Relaxed crystal structures

Sc2SiTe5 (P4/mmm), relaxed in r2SCAN+rVV10:
{"group": "P4/mmm", "cell": {"a": 3.816, "c": 15.092}, "sites": [["Sc", "2g", 0, 0, 0.288], ["Si", "1c", 0.5, 0.5, 0], ["Te", "1a", 0, 0, 0], ["Te", "2h", 0.5, 0.5, 0.1882], ["Te", "2h", 0.5, 0.5, 0.3953]]}

Sc2SiTe5 (P-1), relaxed in r2SCAN+rVV10:
{"group": "P-1", "cell": {"a": 10.756, "b": 11.612, "c": 8.255, "alpha": 90.49, "beta": 100.87, "gamma": 105.56}, "sites": [["Sc", "2i", 0.3071, 0.7009, 0.453], ["Sc", "2i", 0.3072, 0.7022, 0.9531], ["Sc", "2i", 0.0973, 0.3938, 0.646], ["Sc", "2i", 0.0985, 0.905, 0.1529], ["Si", "2i", 0.2945, 0.0656, 0.7056], ["Si", "2i", 0.2912, 0.3301, 0.1885], ["Te", "2i", 0.0881, 0.1534, 0.159], ["Te", "2i", 0.1057, 0.6545, 0.1543], ["Te", "2i", 0.309, 0.4521, 0.9383], ["Te", "2i", 0.3107, 0.9539, 0.9654], ["Te", "2i", 0.0926, 0.1425, 0.6367], ["Te", "2i", 0.1068, 0.6481, 0.6534], ["Te", "2i", 0.3074, 0.4492, 0.4534], ["Te", "2i", 0.3093, 0.9531, 0.4504], ["Te", "2i", 0.4913, 0.2475, 0.2446], ["Te", "2i", 0.4919, 0.25, 0.7489]]}

Sc2SiTe5 (P21/c), no spin, relaxed in r2SCAN+rVV10:
{"group": "P2_1/c", "cell": {"a": 10.962, "b": 6.777, "c": 14.314, "beta": 109.42}, "sites": [["Sc", "4e", 0.2992, 0.0169, 0.1883], ["Sc", "4e", 0.0968, 0.5032, 0.9072], ["Si", "4e", 0.7054, 0.0863, 0.1376], ["Te", "4e", 0.3043, 0.7578, 0.0243], ["Te", "4e", 0.1041, 0.7587, 0.233], ["Te", "4e", 0.5193, 0.2431, 0.1774], ["Te", "4e", 0.3109, 0.2797, 0.8723], ["Te", "4e", 0.1026, 0.26, 0.0665]]}

Sc2SiTe5 (C2/m), relaxed in r2SCAN+rVV10:
{"group": "C2/m", "cell": {"a": 6.938, "b": 19.964, "c": 6.978, "beta": 89.74}, "sites": [["Sc", "4g", 0, 0.2013, 0], ["Sc", "4g", 0, 0.3979, 0], ["Si", "4i", -0.0016, 0, 0.164], ["Te", "4i", 0.3464, 0, 0.2669], ["Te", "8j", 0.331, 0.2002, 0.2515], ["Te", "8j", 0.3247, 0.3954, 0.2722]]}

Sc2SiTe5 (P-31m), relaxed in r2SCAN+rVV10:
{"group": "P-31m", "cell": {"a": 7.003, "c": 34.359}, "sites": [["Sc", "2c", "1/3", "2/3", 0], ["Sc", "4h", "1/3", "2/3", 0.2082], ["Sc", "4h", "1/3", "2/3", 0.4059], ["Sc", "2e", 0, 0, 0.4058], ["Si", "2e", 0, 0, 0.0333], ["Si", "2e", 0, 0, 0.1754], ["Si", "2e", 0, 0, 0.2419], ["Te", "6k", 0.3438, 0, 0.0542], ["Te", "6k", 0.6564, 0, 0.1542], ["Te", "6k", 0.3444, 0, 0.2624], ["Te", "6k", 0.6665, 0, 0.3567], ["Te", "6k", 0.3333, 0, 0.4561]]}

Sc2SiTe5 (P2/m), relaxed in r2SCAN+rVV10:
{"group": "P2/m", "cell": {"a": 7.06, "b": 49.147, "c": 7.507, "beta": 107.71}, "sites": [["Sc", "1a", 0, 0, 0], ["Sc", "1g", 0.5, 0, 0.5], ["Sc", "2j", 0.5, 0.0404, 0], ["Sc", "2i", 0, 0.0824, 0], ["Sc", "2j", 0.5, 0.122, 0], ["Sc", "2i", 0, 0.1678, 0], ["Sc", "2j", 0.5, 0.2144, 0], ["Sc", "2j", 0.5, 0.2944, 0], ["Sc", "2i", 0, 0.3348, 0], ["Sc", "2i", 0, 0.4175, 0], ["Sc", "2j", 0.5, 0.4587, 0], ["Si", "4o", 0.0538, 0.2518, 0.1599], ["Si", "4o", 0.5524, 0.3764, 0.1597], ["Si", "2n", 0.0524, 0.5, 0.1597], ["Te", "2k", 0, 0.1309, 0.5], ["Te", "2m", 0.7476, 0, 0.2491], ["Te", "4o", 0.2484, 0.0409, 0.2463], ["Te", "4o", 0.7473, 0.0827, 0.2396], ["Te", "4o", 0.2386, 0.1256, 0.2413], ["Te", "4o", 0.7148, 0.1674, 0.2142], ["Te", "4o", 0.2556, 0.2093, 0.2575], ["Te", "4o", 0.7446, 0.2534, 0.2614], ["Te", "4o", 0.2554, 0.2946, 0.2566], ["Te", "4o", 0.7562, 0.334, 0.2585], ["Te", "4o", 0.242, 0.3762, 0.2582], ["Te", "4o", 0.7557, 0.4188, 0.2579], ["Te", "4o", 0.2557, 0.4575, 0.2577], ["Te", "2n", 0.7423, 0.5, 0.2586]]}

Sc2SiTe5 (P1), relaxed in r2SCAN+rVV10:
{"group": "P1", "cell": {"a": 7.083, "b": 7.066, "c": 57.213, "alpha": 89.9, "beta": 89, "gamma": 120.08}, "sites": [["Te", "1a", 0, 0, 0], ["Te", "1a", 0.3334, 0.667, 0.9993], ["Te", "1a", 0.6665, 0.3332, 0.9993], ["Sc", "1a", 0.3306, -0.003, 0.0268], ["Sc", "1a", -0.0057, 0.3333, 0.0267], ["Sc", "1a", 0.6579, 0.6606, 0.0267], ["Te", "1a", 0.6557, -0.0068, 0.0599], ["Te", "1a", 0.9877, 0.6603, 0.0598], ["Te", "1a", 0.3207, 0.3262, 0.0598], ["Sc", "1a", 0.3149, 0.6566, 0.0892], ["Sc", "1a", 0.6483, 0.3232, 0.0892], ["Te", "1a", 0.3116, -0.0135, 0.1188], ["Te", "1a", 0.9773, 0.3189, 0.1188], ["Te", "1a", 0.6451, 0.6545, 0.1188], ["Sc", "1a", -0.0257, 0.6507, 0.148], ["Sc", "1a", 0.3075, 0.3159, 0.148], ["Te", "1a", 0.9661, 0.9805, 0.1777], ["Te", "1a", 0.3025, 0.6474, 0.1777], ["Te", "1a", 0.6351, 0.3126, 0.1778], ["Sc", "1a", 0.2904, -0.0245, 0.2104], ["Sc", "1a", -0.0325, 0.3158, 0.2106], ["Sc", "1a", 0.6276, 0.6379, 0.2106], ["Te", "1a", 0.6232, 0.974, 0.2374], ["Te", "1a", 0.9561, 0.6415, 0.2381], ["Te", "1a", 0.2887, 0.3043, 0.2384], ["Te", "1a", 0.3655, 0.6743, 0.2888], ["Te", "1a", 0.7903, 0.3067, 0.2999], ["Te", "1a", 0.2777, 0.9815, 0.3073], ["Te", "1a", 0.1602, 0.3653, 0.3243], ["Te", "1a", 0.8084, 0.6875, 0.3115], ["Sc", "1a", 0.1217, 0.4008, 0.4106], ["Sc", "1a", 0.7866, 0.7311, 0.4109], ["Si", "1a", 0.4614, 0.0692, 0.3905], ["Si", "1a", 0.4512, 0.0641, 0.4305], ["Te", "1a", 1.1185, 0.0672, 0.3788], ["Te", "1a", 0.4645, 0.7293, 0.3782], ["Te", "1a", 0.8039, 0.4132, 0.3782], ["Te", "1a", 0.7905, 0.0633, 0.4428], ["Te", "1a", 0.4471, 0.4041, 0.4429], ["Te", "1a", 1.1066, 0.7205, 0.4428], ["Sc", "1a", 0.0956, 0.3855, 0.5352], ["Sc", "1a", 0.7624, 0.719, 0.5352], ["Si", "1a", 0.433, 0.0546, 0.5152], ["Si", "1a", 0.425, 0.05, 0.5551], ["Te", "1a", 1.0936, 0.0559, 0.5029], ["Te", "1a", 0.4355, 0.7136, 0.5029], ["Te", "1a", 0.7778, 0.3983, 0.5029], ["Te", "1a", 0.7643, 0.0487, 0.5673], ["Te", "1a", 0.4225, 0.391, 0.5673], ["Te", "1a", 1.0802, 0.7063, 0.5673], ["Sc", "1a", 0.07, 0.3716, 0.6597], ["Sc", "1a", 0.7367, 0.7051, 0.6597], ["Si", "1a", 0.4074, 0.0406, 0.6397], ["Si", "1a", 0.3993, 0.0361, 0.6797], ["Te", "1a", 1.068, 0.042, 0.6275], ["Te", "1a", 0.4098, 0.6996, 0.6275], ["Te", "1a", 0.7521, 0.3843, 0.6275], ["Te", "1a", 0.7387, 0.0347, 0.6919], ["Te", "1a", 0.3969, 0.377, 0.6919], ["Te", "1a", 1.0546, 0.6924, 0.6919], ["Sc", "1a", 0.0444, 0.3576, 0.7843], ["Sc", "1a", 0.7111, 0.6911, 0.7843], ["Si", "1a", 0.3818, 0.0266, 0.7643], ["Si", "1a", 0.3737, 0.0221, 0.8043], ["Te", "1a", 1.0424, 0.028, 0.7521], ["Te", "1a", 0.3842, 0.6857, 0.7521], ["Te", "1a", 0.7265, 0.3703, 0.7521], ["Te", "1a", 0.7131, 0.0207, 0.8165], ["Te", "1a", 0.3713, 0.3631, 0.8165], ["Te", "1a", 1.029, 0.6784, 0.8165], ["Sc", "1a", 0.0187, 0.3436, 0.9088], ["Sc", "1a", 0.6854, 0.677, 0.9088], ["Si", "1a", 0.3561, 0.0126, 0.8889], ["Si", "1a", 0.3481, 0.008, 0.9289], ["Te", "1a", 1.0169, 0.0139, 0.8766], ["Te", "1a", 0.3585, 0.6717, 0.8766], ["Te", "1a", 0.7007, 0.3561, 0.8766], ["Te", "1a", 0.6878, 0.0067, 0.941], ["Te", "1a", 0.3454, 0.3491, 0.941], ["Te", "1a", 1.0031, 0.6643, 0.941]]}

Sc2SiTe5 (P2/m), relaxed in r2SCAN+rVV10:
{"group": "P2/m", "cell": {"a": 17.619, "b": 12.093, "c": 6.91, "beta": 98.31}, "sites": [["Sc", "2i", 0, 0.3337, 0], ["Sc", "4o", 0.2028, 0.1633, 0.0651], ["Sc", "2m", 0.4005, 0, 0.102], ["Sc", "4o", 0.4057, 0.328, 0.1021], ["Si", "2m", 0.0014, 0, 0.1656], ["Si", "2n", 0.2031, 0.5, 0.2287], ["Si", "2n", 0.2021, 0.5, 0.8973], ["Te", "2m", 0.735, 0, 0.1686], ["Te", "4o", 0.7318, 0.3258, 0.1877], ["Te", "4o", 0.9332, 0.1731, 0.2434], ["Te", "2n", 0.937, 0.5, 0.247], ["Te", "2m", 0.1404, 0, 0.3166], ["Te", "4o", 0.1351, 0.3282, 0.3083], ["Te", "4o", 0.3449, 0.1671, 0.3433], ["Te", "2n", 0.3476, 0.5, 0.3476], ["Te", "4o", 0.5469, 0.1669, 0.1891], ["Te", "2n", 0.5431, 0.5, 0.1915]]}

Sc2SiTe5 (C2/m), relaxed in r2SCAN+rVV10:
{"group": "C2/m", "cell": {"a": 15.668, "b": 12.235, "c": 15.865, "beta": 105.82}, "sites": [["Sc", "4g", 0, 0.3332, 0], ["Sc", "8j", 0.1538, 0.1639, 0.2084], ["Sc", "4i", 0.3117, 0, 0.4093], ["Sc", "8j", 0.3127, 0.3295, 0.4177], ["Si", "4i", 0.9427, 0, 0.0316], ["Si", "4i", 0.0907, 0.5, 0.2359], ["Si", "4i", 0.209, 0.5, 0.1766], ["Te", "4i", 0.2905, 0, 0.2273], ["Te", "8j", 0.2965, 0.3281, 0.2261], ["Te", "8j", 0.8561, 0.1719, 0.9805], ["Te", "4i", 0.8594, 0.5, 0.9861], ["Te", "4i", 0.0114, 0, 0.1944], ["Te", "8j", 0.0068, 0.327, 0.1877], ["Te", "8j", 0.1719, 0.1651, 0.3968], ["Te", "4i", 0.1738, 0.5, 0.3979], ["Te", "8j", 0.4482, 0.1656, 0.4139], ["Te", "4i", 0.444, 0.5, 0.4159]]}

Sc2SiTe5 (P-1), no spin, relaxed in r2SCAN+rVV10:
{"group": "P-1", "cell": {"a": 8.103, "b": 8.166, "c": 15.843, "alpha": 89.93, "beta": 105.12, "gamma": 75.52}, "sites": [["Sc", "1a", 0, 0, 0], ["Sc", "1c", 0, 0.5, 0], ["Sc", "2i", 0.3017, 0.6738, 0.2025], ["Sc", "2i", 0.6323, 0.8409, 0.4109], ["Sc", "2i", 0.6234, 0.3521, 0.418], ["Si", "2i", 0.1817, 0.202, 0.235], ["Si", "2i", 0.4167, 0.1477, 0.1737], ["Te", "2i", 0.5944, 0.8455, 0.2237], ["Te", "2i", 0.595, 0.3579, 0.2274], ["Te", "2i", 0.7333, 0.3166, 0.9778], ["Te", "2i", 0.7166, 0.8191, 0.9882], ["Te", "2i", 0.0118, 0.9865, 0.1895], ["Te", "2i", 0.0137, 0.5039, 0.1902], ["Te", "2i", 0.3502, 0.1629, 0.3981], ["Te", "2i", 0.3504, 0.6703, 0.3968], ["Te", "2i", 0.8913, 0.0349, 0.4155], ["Te", "2i", 0.9016, 0.5255, 0.413]]}

Sc2SiTe5 (P-1), no spin, relaxed in r2SCAN+rVV10:
{"group": "P-1", "cell": {"a": 9.947, "b": 12.242, "c": 16.375, "alpha": 75.52, "beta": 111.31, "gamma": 127.98}, "sites": [["Sc", "2i", -0.0003, 0.333, -0.0003], ["Sc", "2i", 0.3076, 0.2472, 0.2084], ["Sc", "2i", 0.3088, 0.9206, 0.2095], ["Sc", "2i", 0.6119, 0.1674, 0.4154], ["Sc", "2i", 0.6377, 0.511, 0.4121], ["Sc", "2i", 0.6254, 0.8461, 0.4178], ["Si", "2i", 0.8857, 0.9327, 0.0316], ["Si", "2i", 0.1832, 0.5114, 0.2362], ["Si", "2i", 0.4185, 0.6507, 0.1762], ["Te", "2i", 0.58, 0.2132, 0.2308], ["Te", "2i", 0.5945, 0.5505, 0.2231], ["Te", "2i", 0.5942, 0.893, 0.2263], ["Te", "2i", 0.7121, 0.0346, 0.9802], ["Te", "2i", 0.7129, 0.6911, 0.9807], ["Te", "2i", 0.7191, 0.364, 0.9865], ["Te", "2i", 0.0233, 0.9463, 0.1947], ["Te", "2i", 0.0138, 0.2711, 0.1876], ["Te", "2i", 0.015, 0.6162, 0.1881], ["Te", "2i", 0.3448, 0.2127, 0.3969], ["Te", "2i", 0.3375, 0.8689, 0.3958], ["Te", "2i", 0.3544, 0.5428, 0.3988], ["Te", "2i", 0.8958, 0.4694, 0.414], ["Te", "2i", 0.8899, 0.1459, 0.4133], ["Te", "2i", 0.8935, 0.8124, 0.4165]]}

Sc2SiTe5 (P-1), relaxed in r2SCAN+rVV10:
{"group": "P-1", "cell": {"a": 8.09, "b": 12.235, "c": 16.38, "alpha": 104.43, "beta": 101.06, "gamma": 104.59}, "sites": [["Sc", "2i", -0.0008, 0.3327, -0.0001], ["Sc", "2i", 0.3083, 0.2847, 0.2083], ["Sc", "2i", 0.3072, 0.9569, 0.2083], ["Sc", "2i", 0.6229, 0.24, 0.4092], ["Sc", "2i", 0.6261, 0.5732, 0.418], ["Sc", "2i", 0.6255, 0.9142, 0.4177], ["Si", "2i", 0.885, 0.9915, 0.0315], ["Si", "2i", 0.1817, 0.6085, 0.2359], ["Si", "2i", 0.419, 0.6287, 0.1769], ["Te", "2i", 0.5804, 0.1723, 0.227], ["Te", "2i", 0.5947, 0.5027, 0.2264], ["Te", "2i", 0.5934, 0.8463, 0.2262], ["Te", "2i", 0.7111, 0.1173, 0.9807], ["Te", "2i", 0.7122, 0.7735, 0.9807], ["Te", "2i", 0.7194, 0.4489, 0.9857], ["Te", "2i", 0.0226, 0.0691, 0.1942], ["Te", "2i", 0.0138, 0.3913, 0.1878], ["Te", "2i", 0.0142, 0.738, 0.188], ["Te", "2i", 0.3442, 0.3551, 0.3967], ["Te", "2i", 0.3434, 0.0241, 0.3968], ["Te", "2i", 0.3476, 0.6905, 0.398], ["Te", "2i", 0.8963, 0.4519, 0.414], ["Te", "2i", 0.8949, 0.1215, 0.4128], ["Te", "2i", 0.8897, 0.7878, 0.417]]}

Sc2SiTe5 (C2/m), relaxed in r2SCAN+rVV10:
{"group": "C2/m", "cell": {"a": 14.522, "b": 8.316, "c": 17.179, "beta": 105.24}, "sites": [["Sc", "4i", 0.0169, 0, 0.3048], ["Sc", "4i", 0.2535, 0, 0.4938], ["Sc", "8j", 0.2241, 0.2444, 0.696], ["Si", "4i", 0.1083, 0, 0.0526], ["Si", "4i", 0.1921, 0, 0.8596], ["Te", "4g", 0, 0.2344, 0], ["Te", "4i", 0.1132, 0, 0.5931], ["Te", "4i", 0.1581, 0, 0.2059], ["Te", "4i", 0.2616, 0, 0.0113], ["Te", "4i", 0.3394, 0, 0.8086], ["Te", "4i", 0.3844, 0, 0.3966], ["Te", "8j", 0.0942, 0.2433, 0.8013], ["Te", "8j", 0.1354, 0.2528, 0.398]]}
